Relaxed structures from a DFT study of these cases:
- an O vacancy near the interface of monoclinic HfO2(001) on amorphous SiO2
- an O vacancy with added 2 H near the interface of monoclinic HfO2(001) on amorphous SiO2

They can include metastable forms and reference structures, such as a clean host or a free molecule. Learned potentials proposed many of the starting structures, and made any amorphous part.

A periodic cell (H2Hf50O177Si39, charge +4), relaxed in r2SCAN:
268
Lattice="11.4649 0 0 0.1224 11.5557 0 0 0 26.6217" pbc="T T T"
O 10.414 1.864 0.007
O 1.071 6.707 0.127
O 2.851 8.542 0.065
O 6.246 3.857 0.186
O 7.901 8.835 0.158
O 9.713 5.275 0.545
O 0.577 9.343 0.48
O 7.402 0.371 0.582
O 5.452 6.924 0.773
Hf 3.535 6.713 0.938
Hf 5.758 11.302 0.888
Hf 9.968 9.024 0.991
Hf 0.583 2.341 1.131
Hf 7.813 4.463 1.147
Hf 9.11 0.777 1.393
Hf 2.447 10.04 1.437
Hf 4.902 3.253 1.499
O 1.647 0.663 1.617
Hf 0.138 5.623 1.577
O 3.636 4.805 1.684
Hf 6.873 7.856 1.691
O 8.417 2.725 1.813
O 10.667 7.377 1.993
O 6.037 9.673 1.962
O 5.579 1.461 2.362
O 7.802 6.107 2.43
O 10.204 10.706 2.376
H 2.019 0.874 2.523
O 0.893 3.777 2.452
O 3.334 8.41 2.504
O 4.005 11.02 2.454
O 10.86 1.69 2.638
O 1.795 6.277 2.723
O 8.647 8.654 2.725
O 6.344 4.018 2.77
O 3.499 2.773 3.101
O 1.308 9.828 3.131
O 8.163 0.53 3.251
O 10.399 5.143 3.254
O 5.917 7.548 3.496
Hf 7.224 2.294 3.722
Hf 2.653 4.599 3.68
Hf 9.54 6.979 3.747
Hf 4.882 9.319 3.725
Hf 0.26 11.508 3.73
Hf 4.057 1.042 4.03
Hf 1.814 7.942 4.118
Hf 8.652 10.268 4.144
O 1.976 0.755 4.217
Hf 10.89 3.374 4.181
Hf 6.366 5.672 4.224
O 4.36 5.317 4.432
O 8.924 2.998 4.514
O 11.283 7.581 4.53
O 6.675 9.998 4.476
O 5.925 1.315 5.014
O 1.358 3.629 5.033
O 10.567 10.548 5.046
O 8.273 5.933 5.114
O 3.687 8.243 5.114
O 4.38 10.743 5.229
O 11.209 1.448 5.293
O 6.666 3.774 5.355
O 2.098 6.095 5.351
O 9.005 8.393 5.374
O 3.633 2.052 5.811
O 1.394 9.024 5.83
O 10.548 4.369 5.944
O 8.303 11.296 5.921
O 5.986 6.577 6.039
Hf 1.634 1.747 6.28
Hf 6.299 10.954 6.322
Hf 8.52 4.054 6.394
Hf 3.951 6.347 6.386
Hf 10.896 8.61 6.375
Hf 5.358 2.753 6.741
Hf 3.133 9.655 6.743
Hf 9.924 0.425 6.768
Hf 0.821 5.07 6.811
Hf 7.737 7.345 6.833
O 2.18 11.46 6.977
O 9.017 2.244 7.142
O 4.408 4.53 7.118
O 6.754 9.123 7.092
O 11.376 6.861 7.221
O 6.241 1.037 7.645
O 10.915 10.268 7.627
O 1.691 3.328 7.659
O 4.035 7.945 7.734
O 8.617 5.637 7.771
O 0.135 1.282 7.927
O 4.798 10.516 7.882
O 7.041 3.616 7.988
O 2.481 5.898 8.013
O 9.391 8.177 8.031
O 8.86 0.079 8.522
O 4.291 2.419 8.499
O 2.023 9.29 8.454
O 11.206 4.706 8.602
O 6.704 7.03 8.674
Hf 7.943 1.878 8.948
Hf 1.119 11.114 8.887
Hf 3.364 4.208 8.999
Hf 5.694 8.803 8.959
Hf 10.264 6.508 9.109
Hf 4.726 0.594 9.302
Hf 0.184 2.89 9.398
Hf 9.41 9.814 9.398
Hf 7.134 5.208 9.49
Hf 2.524 7.553 9.48
O 2.733 0.252 9.643
O 7.416 9.528 9.727
O 9.667 2.438 9.878
O 5.129 4.877 9.866
O 0.565 7.085 9.923
O 11.3 10.143 10.192
O 6.62 0.848 10.252
O 2.057 3.184 10.28
O 9.019 5.369 10.404
O 4.472 7.738 10.376
O 0.493 0.998 10.541
O 5.159 10.242 10.495
O 7.371 3.298 10.55
O 2.871 5.613 10.636
O 9.728 7.925 10.727
O 4.342 1.632 11.05
O 2.148 8.832 11.086
O 9.002 10.951 11.137
O 11.289 3.864 11.267
Hf 2.34 1.221 11.546
O 6.756 6.111 11.524
Hf 9.253 3.629 11.644
Hf 7.088 10.467 11.623
Hf 4.739 5.91 11.666
Hf 0.147 8.24 11.736
Hf 6.156 2.197 11.822
Hf 3.895 9.466 11.909
Hf 10.789 11.544 11.853
Hf 1.577 4.606 12.07
O 3.044 11.136 12.32
O 7.552 8.767 12.386
O 5.037 3.862 12.5
Hf 8.442 7.043 12.463
O 1.502 6.868 12.577
O 11.033 9.829 12.698
O 9.669 1.663 12.798
O 2.573 2.9 12.85
O 7.245 0.667 12.88
O 4.041 7.696 12.993
O 0.743 0.666 13.149
O 7.638 3.069 13.064
O 9.383 4.941 13.147
O 5.473 10.518 13.083
O 10.52 7.071 13.193
O 3.317 5.387 13.295
O 4.805 1.6 13.599
Si 4.025 3.114 13.572
Si 2.748 6.884 13.616
Si 8.283 1.7 13.668
O 0.499 4.782 13.684
Si 10.621 5.594 14.007
Si 5.056 0.052 14.257
O 1.626 9.838 14.275
O 8.145 6.989 14.427
Si 0.871 11.312 14.486
O 10.808 11.055 15.024
O 3.926 3.518 15.086
O 2.313 7.415 15.079
O 3.941 11.054 15.091
O 8.24 1.665 15.286
O 6.17 0.242 15.393
O 10.485 5.44 15.618
Si 1.62 8.811 15.551
O 1.548 0.423 15.749
O 8.954 9.195 15.661
Si 8.273 7.714 15.857
O 11.529 8.674 15.958
Si 10.382 9.84 16.029
Si 6.926 1.375 16.251
Si 2.93 11.125 16.337
O 6.038 2.731 16.452
Si 4.647 3.58 16.523
O 6.801 7.808 16.497
O 2.464 9.599 16.704
O 4.795 5.153 16.844
O 9.117 6.973 17.053
Si 10.332 5.92 17.166
O 10.373 10.467 17.511
O 3.453 0.3 17.617
O 3.583 2.953 17.556
O 7.244 0.754 17.709
O 0.237 6.633 17.671
O 4.617 7.679 17.784
Si 6.137 8.266 17.881
Si 4.244 6.113 18.032
O 6.386 9.853 17.955
O 2.668 5.955 18.278
Si 3.165 1.679 18.424
O 10.06 4.788 18.354
Si 7.115 11.062 18.734
O 1.605 1.702 18.829
Si 1.264 6.425 18.894
Si 10.156 10.668 19.08
O 5.039 5.599 19.349
O 6.726 7.63 19.279
O 8.565 10.706 19.385
O 10.814 0.438 19.579
O 4.089 1.715 19.744
O 1.477 7.8 19.732
Si 10.729 4.473 19.829
Si 0.447 1.551 19.938
O 0.631 5.341 19.918
O 10.87 9.453 19.903
O 6.066 11.374 19.93
O 11.121 2.927 20.082
Si 6.193 6.381 20.15
O 7.398 5.379 20.509
Si 0.816 9.009 20.519
O 1.926 10.206 20.639
Si 4.966 0.797 20.722
O 9.795 4.818 21.128
O 1.245 1.092 21.353
O 3.809 0.033 21.649
O 5.958 1.677 21.628
O 5.505 6.771 21.593
Si 2.343 11.393 21.618
Si 8.328 4.969 21.757
O 5.163 4.111 22.083
O 0.585 8.683 22.111
O 7.713 3.588 22.443
Si 6.215 2.964 22.535
Si 5.007 5.635 22.62
O 8.254 6.144 22.921
O 3.497 5.81 23.106
O 1.876 10.795 23.348
Si 0.695 9.411 23.501
O 5.905 5.681 23.986
O 10.805 10.048 24.024
O 3.3 1.228 24.138
O 5.795 2.406 24.052
O 1.489 4.841 24.182
Si 7.262 6.506 24.159
O 9.678 0.801 24.323
O 10.997 3.066 24.296
O 6.903 8.058 24.415
Si 3.027 5.158 24.501
O 8.171 10.263 24.499
O 1.297 8.434 24.603
O 10.545 5.54 24.727
Si 2.207 0.204 24.752
Si 4.373 2.296 24.759
Si 9.624 10.817 24.82
O 3.668 3.704 24.931
Si 0.184 4.4 24.943
Si 10.81 1.67 25.02
O 0.834 0.982 25.189
Si 7.151 9.343 25.365
O 8.016 6.002 25.552
O 3.366 6.095 25.727
Si 9.617 6.239 25.821
O 5.856 10.186 25.842
O 10.076 7.754 26.004
O 2.918 11.146 26.113
Si 1.322 8.192 26.19
H 3.687 0.979 26.415
O 4.446 1.659 26.397
O 9.869 10.805 26.435
O 0.564 4.037 26.531

A periodic cell (H2Hf50O177Si39, charge +4), relaxed in r2SCAN:
268
Lattice="11.4649 0 0 0.1224 11.5557 0 0 0 26.6217" pbc="T T T"
O 10.418 1.833 -0.002
O 0.948 6.635 0.043
O 2.796 8.386 0.092
O 7.874 8.863 0.128
O 6.29 3.975 0.158
O 9.713 5.308 0.525
O 0.556 9.289 0.457
O 7.305 0.373 0.65
Hf 5.601 11.377 0.734
O 5.47 6.886 0.794
Hf 3.566 6.652 0.972
Hf 9.95 9.042 0.969
Hf 0.57 2.337 1.115
Hf 7.844 4.522 1.166
Hf 9.056 0.787 1.37
Hf 4.964 3.246 1.355
Hf 2.413 9.956 1.378
O 1.52 0.573 1.59
Hf 0.101 5.621 1.56
Hf 6.848 7.929 1.666
O 8.407 2.744 1.791
O 3.68 4.736 1.768
H 2.432 0.688 1.938
O 5.88 9.68 1.876
O 10.646 7.393 1.982
O 10.187 10.729 2.348
O 0.858 3.805 2.445
O 7.806 6.165 2.434
O 3.915 11.121 2.385
O 5.506 1.577 2.478
O 3.343 8.417 2.515
O 10.847 1.716 2.63
O 6.367 4.051 2.747
O 1.806 6.308 2.677
O 8.621 8.694 2.7
O 3.163 2.623 3.023
O 1.292 9.818 3.12
O 10.363 5.161 3.247
O 8.168 0.572 3.258
H 2.35 2.19 3.383
O 5.921 7.572 3.5
Hf 7.212 2.329 3.714
Hf 2.613 4.692 3.689
Hf 9.525 7.008 3.728
Hf 4.891 9.309 3.7
Hf 0.314 11.55 3.679
Hf 4.129 0.968 4.077
Hf 1.804 7.99 4.111
Hf 8.679 10.306 4.111
Hf 10.877 3.393 4.168
Hf 6.376 5.68 4.199
O 1.983 0.777 4.3
O 4.36 5.295 4.422
O 6.679 10.048 4.428
O 8.919 3.031 4.506
O 11.286 7.59 4.517
O 5.963 1.305 5.049
O 1.363 3.644 5.013
O 10.593 10.584 5.007
O 8.268 5.947 5.106
O 3.688 8.257 5.115
O 4.384 10.755 5.203
O 11.216 1.481 5.286
O 6.66 3.787 5.344
O 2.1 6.105 5.321
O 9.006 8.412 5.352
O 3.658 2.104 5.756
O 1.397 9.046 5.825
O 10.551 4.385 5.938
O 8.326 11.282 5.922
O 5.984 6.582 6.025
Hf 1.642 1.749 6.278
Hf 6.337 10.956 6.316
Hf 8.524 4.064 6.385
Hf 3.961 6.355 6.378
Hf 10.894 8.625 6.356
Hf 9.946 0.438 6.744
Hf 5.371 2.763 6.745
Hf 0.816 5.082 6.809
Hf 7.742 7.347 6.817
Hf 3.139 9.656 6.751
O 2.218 11.479 6.993
O 9.02 2.251 7.128
O 4.423 4.544 7.121
O 6.757 9.12 7.071
O 11.382 6.879 7.211
O 6.25 1.039 7.649
O 1.698 3.347 7.649
O 10.93 10.28 7.607
O 4.042 7.948 7.73
O 8.624 5.646 7.762
O 0.149 1.29 7.917
O 4.811 10.518 7.866
O 7.047 3.621 7.981
O 2.485 5.909 7.997
O 9.393 8.19 8.013
O 2.029 9.294 8.447
O 8.877 0.09 8.509
O 4.279 2.416 8.477
O 11.21 4.717 8.594
O 6.71 7.034 8.663
Hf 7.954 1.879 8.94
Hf 1.127 11.124 8.884
Hf 3.366 4.216 8.989
Hf 5.702 8.806 8.951
Hf 10.264 6.522 9.101
Hf 4.733 0.597 9.296
Hf 0.19 2.901 9.392
Hf 9.416 9.826 9.384
Hf 7.139 5.214 9.486
Hf 2.528 7.556 9.479
O 2.741 0.248 9.646
O 7.421 9.541 9.709
O 9.676 2.446 9.871
O 5.134 4.876 9.862
O 0.57 7.091 9.915
O 6.626 0.855 10.247
O 11.305 10.15 10.18
O 2.063 3.191 10.272
O 9.025 5.373 10.393
O 4.479 7.743 10.37
O 0.5 1.006 10.534
O 7.379 3.303 10.544
O 5.164 10.247 10.485
O 2.875 5.62 10.624
O 9.733 7.933 10.714
O 4.348 1.643 11.039
O 2.153 8.839 11.078
O 9.007 10.961 11.124
O 11.293 3.87 11.259
Hf 2.346 1.226 11.542
O 6.761 6.116 11.519
Hf 9.257 3.636 11.639
Hf 7.093 10.477 11.612
Hf 4.744 5.913 11.661
Hf 0.148 8.245 11.728
Hf 6.161 2.205 11.817
Hf 10.793 11.553 11.847
Hf 3.901 9.473 11.903
Hf 1.581 4.613 12.066
O 3.05 11.141 12.317
O 7.555 8.776 12.37
O 5.042 3.869 12.498
Hf 8.443 7.052 12.468
O 1.505 6.872 12.565
O 11.031 9.835 12.685
O 9.672 1.67 12.794
O 2.579 2.906 12.843
O 7.25 0.673 12.872
O 4.043 7.702 12.985
O 0.746 0.669 13.143
O 7.643 3.075 13.06
O 9.384 4.952 13.141
O 5.477 10.524 13.073
O 10.521 7.08 13.187
O 3.319 5.394 13.287
O 4.809 1.604 13.591
Si 4.029 3.118 13.57
Si 2.748 6.891 13.608
Si 8.285 1.705 13.667
O 0.499 4.788 13.675
Si 10.623 5.602 14.003
Si 5.057 0.055 14.251
O 1.622 9.841 14.268
O 8.141 7.007 14.428
Si 0.871 11.316 14.483
O 10.806 11.058 15.016
O 3.928 3.52 15.084
O 2.309 7.419 15.07
O 3.939 11.062 15.081
O 8.238 1.666 15.283
O 6.174 0.239 15.384
Si 1.618 8.816 15.546
O 10.488 5.448 15.613
O 1.548 0.423 15.747
O 8.953 9.202 15.674
Si 8.269 7.721 15.866
O 11.528 8.684 15.958
Si 10.382 9.851 16.034
Si 6.924 1.371 16.251
Si 2.934 11.129 16.334
O 6.034 2.725 16.449
Si 4.644 3.575 16.526
O 6.801 7.805 16.512
O 2.47 9.601 16.694
O 4.791 5.147 16.848
O 9.116 6.97 17.052
Si 10.333 5.922 17.165
O 10.38 10.488 17.51
O 3.461 0.298 17.613
O 3.578 2.945 17.555
O 7.237 0.745 17.707
O 0.233 6.644 17.668
O 4.61 7.671 17.786
Si 6.13 8.257 17.898
Si 4.232 6.106 18.035
O 6.385 9.843 17.973
O 10.068 4.785 18.346
O 2.654 5.952 18.27
Si 3.174 1.671 18.433
Si 7.113 11.058 18.744
O 1.617 1.684 18.846
Si 1.258 6.438 18.894
Si 10.161 10.679 19.082
O 6.702 7.616 19.301
O 5.012 5.589 19.358
O 8.569 10.708 19.384
O 10.811 0.451 19.59
O 4.109 1.715 19.744
O 1.488 7.817 19.719
Si 10.729 4.477 19.828
O 0.617 5.367 19.925
O 10.88 9.462 19.895
O 6.068 11.373 19.942
Si 0.456 1.552 19.955
O 11.143 2.938 20.082
Si 6.165 6.362 20.168
O 7.371 5.357 20.514
Si 0.827 9.022 20.515
O 1.932 10.222 20.648
Si 4.972 0.798 20.74
O 9.777 4.808 21.117
O 1.241 1.096 21.376
O 5.967 1.666 21.65
O 5.474 6.742 21.613
Si 2.341 11.398 21.649
O 3.806 0.047 21.663
Si 8.313 4.952 21.755
O 5.161 4.086 22.118
O 0.591 8.686 22.102
O 7.711 3.581 22.461
Si 6.214 2.941 22.579
Si 5.001 5.606 22.654
O 8.249 6.146 22.903
O 3.504 5.766 23.183
O 1.883 10.788 23.361
Si 0.722 9.405 23.497
O 5.915 5.676 24.008
O 10.824 10.01 24.044
O 5.826 2.384 24.09
Si 7.265 6.513 24.144
O 1.5 4.772 24.198
O 9.736 0.776 24.292
O 3.411 1.107 24.26
O 10.986 3.049 24.297
O 6.899 8.068 24.383
Si 3.039 5.048 24.548
O 8.178 10.273 24.457
O 1.317 8.4 24.581
O 10.546 5.535 24.703
Si 2.256 0.147 24.828
Si 9.637 10.805 24.795
Si 4.453 2.203 24.903
Si 0.171 4.383 24.939
Si 10.853 1.644 25.014
O 3.674 3.603 24.98
O 0.893 0.996 25.216
Si 7.148 9.361 25.318
O 8.027 6.029 25.535
O 3.343 5.952 25.817
Si 9.626 6.262 25.787
O 5.845 10.212 25.765
O 10.056 7.785 25.967
O 2.844 10.909 26.124
Si 1.272 8.117 26.157
O 9.827 10.813 26.419
O 4.66 1.707 26.49
O 0.526 4.019 26.535

A periodic cell (H2Hf50O177Si39, charge +4), relaxed in r2SCAN:
268
Lattice="11.4649 0 0 0.1224 11.5557 0 0 0 26.6217" pbc="T T T"
O 10.42 1.807 0.029
O 6.191 4.158 0.099
O 1.05 6.673 0.126
O 2.845 8.516 0.114
O 7.861 8.844 0.126
O 9.728 5.28 0.55
O 0.552 9.302 0.479
O 7.298 0.259 0.567
O 5.457 6.934 0.778
Hf 5.579 11.502 0.941
Hf 3.536 6.738 1.007
Hf 9.982 9.014 1.005
Hf 0.593 2.206 1.217
Hf 7.88 4.544 1.159
Hf 9.04 0.752 1.353
Hf 4.814 3.231 1.512
Hf 2.363 10.103 1.464
Hf 0.167 5.564 1.597
O 1.295 0.426 1.663
O 8.316 2.725 1.7
O 3.605 4.799 1.676
Hf 6.826 7.938 1.711
O 5.867 9.695 1.835
O 10.654 7.349 1.977
O 10.129 10.704 2.348
O 5.562 1.441 2.378
O 7.787 6.119 2.426
O 0.916 3.735 2.509
O 3.308 8.412 2.544
O 3.934 11.068 2.501
O 10.751 1.735 2.663
O 6.319 4.01 2.692
O 1.788 6.266 2.737
O 8.623 8.651 2.703
O 3.504 2.775 3.071
O 8.127 0.562 3.22
O 10.372 5.125 3.227
O 1.258 9.777 3.177
O 5.903 7.578 3.496
Hf 0.215 0.009 3.651
Hf 7.191 2.307 3.718
Hf 2.619 4.599 3.71
Hf 9.541 6.981 3.738
Hf 4.848 9.347 3.719
Hf 3.963 1.038 4.068
Hf 1.809 7.951 4.132
Hf 8.677 10.298 4.112
Hf 10.882 3.368 4.193
Hf 6.347 5.681 4.216
O 1.955 0.745 4.372
O 4.351 5.323 4.413
O 6.663 10.042 4.407
O 8.888 3.037 4.475
O 11.276 7.562 4.532
O 5.887 1.341 5.007
O 10.578 10.584 4.999
O 1.346 3.644 5.073
O 8.26 5.947 5.099
O 3.688 8.258 5.129
O 4.37 10.754 5.243
O 11.186 1.486 5.291
O 6.638 3.797 5.329
O 8.997 8.413 5.349
O 2.099 6.091 5.359
O 3.606 2.093 5.827
O 10.527 4.388 5.944
O 1.391 9.013 5.854
O 8.296 11.314 5.887
O 5.977 6.583 6.022
Hf 1.604 1.742 6.31
Hf 6.298 10.965 6.294
Hf 8.505 4.069 6.38
Hf 3.943 6.358 6.39
Hf 10.886 8.625 6.36
Hf 9.924 0.429 6.731
Hf 5.345 2.762 6.737
Hf 0.805 5.078 6.823
Hf 7.732 7.359 6.817
Hf 3.127 9.66 6.76
O 2.189 11.467 7.023
O 8.999 2.25 7.112
O 4.403 4.544 7.121
O 6.744 9.133 7.064
O 11.362 6.874 7.22
O 6.23 1.042 7.627
O 10.911 10.28 7.612
O 1.678 3.344 7.69
O 4.029 7.949 7.741
O 8.606 5.648 7.759
O 0.121 1.288 7.928
O 4.8 10.52 7.882
O 7.033 3.625 7.974
O 2.472 5.909 8.017
O 9.378 8.192 8.017
O 8.848 0.085 8.495
O 4.287 2.428 8.502
O 2.02 9.295 8.47
O 11.19 4.716 8.608
O 6.696 7.04 8.658
Hf 7.941 1.882 8.929
Hf 1.116 11.122 8.895
Hf 3.354 4.216 9
Hf 5.689 8.812 8.952
Hf 10.254 6.523 9.104
Hf 4.72 0.599 9.298
Hf 0.181 2.901 9.403
Hf 9.403 9.832 9.382
Hf 7.128 5.216 9.479
Hf 2.518 7.557 9.486
O 2.729 0.255 9.66
O 7.412 9.535 9.716
O 9.66 2.446 9.867
O 5.125 4.886 9.863
O 0.557 7.093 9.922
O 6.616 0.857 10.238
O 11.29 10.145 10.188
O 2.056 3.19 10.299
O 9.011 5.373 10.395
O 4.47 7.746 10.377
O 0.49 1.005 10.547
O 7.364 3.306 10.541
O 5.156 10.248 10.492
O 2.867 5.618 10.635
O 9.72 7.929 10.723
O 4.341 1.631 11.057
O 2.142 8.838 11.093
O 8.996 10.967 11.122
O 11.281 3.869 11.267
O 6.755 6.122 11.522
Hf 2.339 1.224 11.558
Hf 9.245 3.638 11.635
Hf 7.085 10.475 11.612
Hf 4.74 5.915 11.662
Hf 0.139 8.245 11.733
Hf 6.154 2.204 11.814
Hf 3.892 9.471 11.908
Hf 10.783 11.548 11.853
Hf 1.579 4.604 12.071
O 3.041 11.138 12.332
O 7.553 8.78 12.382
O 5.038 3.866 12.5
Hf 8.438 7.054 12.463
O 1.497 6.868 12.572
O 11.018 9.833 12.699
O 9.665 1.665 12.796
O 7.24 0.672 12.872
O 2.577 2.901 12.869
O 4.036 7.7 12.991
O 7.636 3.073 13.062
O 9.377 4.949 13.143
O 5.473 10.521 13.075
O 0.733 0.663 13.161
O 10.516 7.076 13.19
O 3.315 5.389 13.291
O 4.808 1.604 13.613
Si 4.033 3.121 13.583
Si 2.743 6.886 13.609
Si 8.278 1.701 13.664
O 0.493 4.78 13.679
Si 10.619 5.598 13.999
Si 5.056 0.049 14.254
O 1.617 9.832 14.277
O 8.143 7.005 14.433
Si 0.867 11.308 14.497
O 10.809 11.047 15.048
O 3.964 3.547 15.096
O 2.309 7.406 15.075
O 3.943 11.04 15.084
O 8.237 1.652 15.282
O 6.173 0.221 15.393
Si 1.615 8.801 15.549
O 10.494 5.449 15.612
O 8.949 9.194 15.703
O 1.556 0.41 15.759
Si 8.27 7.707 15.873
O 11.526 8.659 15.959
Si 10.386 9.831 16.051
Si 6.934 1.346 16.256
Si 2.939 11.106 16.335
O 6.048 2.7 16.476
Si 4.664 3.558 16.545
O 6.801 7.779 16.525
O 2.468 9.582 16.701
O 4.83 5.117 16.92
O 9.115 6.954 17.063
Si 10.34 5.914 17.162
O 10.403 10.444 17.541
O 3.482 0.264 17.617
O 3.586 2.913 17.556
O 7.256 0.713 17.71
O 0.23 6.644 17.685
O 4.622 7.651 17.823
Si 6.146 8.228 17.917
O 6.406 9.811 18.002
Si 4.236 6.09 18.075
O 10.085 4.761 18.333
O 2.653 5.938 18.27
Si 3.194 1.636 18.433
Si 7.134 11.035 18.754
O 1.639 1.637 18.851
Si 1.262 6.428 18.901
Si 10.178 10.646 19.108
O 6.727 7.576 19.317
O 4.974 5.6 19.437
O 8.585 10.687 19.407
O 10.83 0.417 19.615
O 1.502 7.797 19.743
O 4.126 1.686 19.751
Si 10.751 4.445 19.806
O 0.628 5.346 19.926
O 10.889 9.435 19.941
Si 0.477 1.521 19.958
O 6.091 11.354 19.957
O 11.169 2.909 20.059
Si 6.188 6.332 20.192
O 7.376 5.292 20.5
Si 0.845 9.001 20.545
Si 4.982 0.768 20.748
O 1.945 10.208 20.669
O 9.794 4.755 21.097
O 1.261 1.086 21.387
O 3.823 0.021 21.683
O 5.965 1.622 21.689
Si 8.334 4.886 21.727
O 5.572 6.711 21.68
Si 2.355 11.386 21.666
O 5.179 4.054 22.143
O 0.639 8.669 22.138
O 7.729 3.53 22.459
Si 6.23 2.903 22.596
Si 5.034 5.57 22.681
O 8.285 6.079 22.882
O 3.542 5.782 23.189
O 1.919 10.796 23.389
Si 0.749 9.405 23.527
O 10.833 10.006 24.032
O 5.854 2.393 24.13
O 5.961 5.602 24.058
Si 7.327 6.444 24.125
O 9.745 0.776 24.315
O 3.396 1.204 24.271
O 11.027 3.037 24.344
O 1.554 4.745 24.256
O 6.961 8.005 24.348
O 8.191 10.264 24.461
Si 3.072 5.119 24.587
O 1.339 8.416 24.624
O 10.623 5.521 24.756
Si 9.661 10.8 24.805
Si 2.281 0.193 24.851
Si 4.464 2.256 24.939
O 3.79 3.709 25.034
Si 0.231 4.351 25.014
Si 10.861 1.636 25.061
O 0.894 0.965 25.246
Si 7.242 9.272 25.297
H 4.982 9.677 25.348
O 8.07 5.954 25.524
O 5.805 10.09 25.645
O 3.392 6.102 25.782
Si 9.671 6.234 25.814
H 5.945 4.579 25.878
O 10.039 7.768 25.975
O 2.958 10.99 26.137
Si 1.334 8.161 26.211
O 9.832 10.781 26.421
O 4.673 1.772 26.523
O 0.565 3.991 26.603
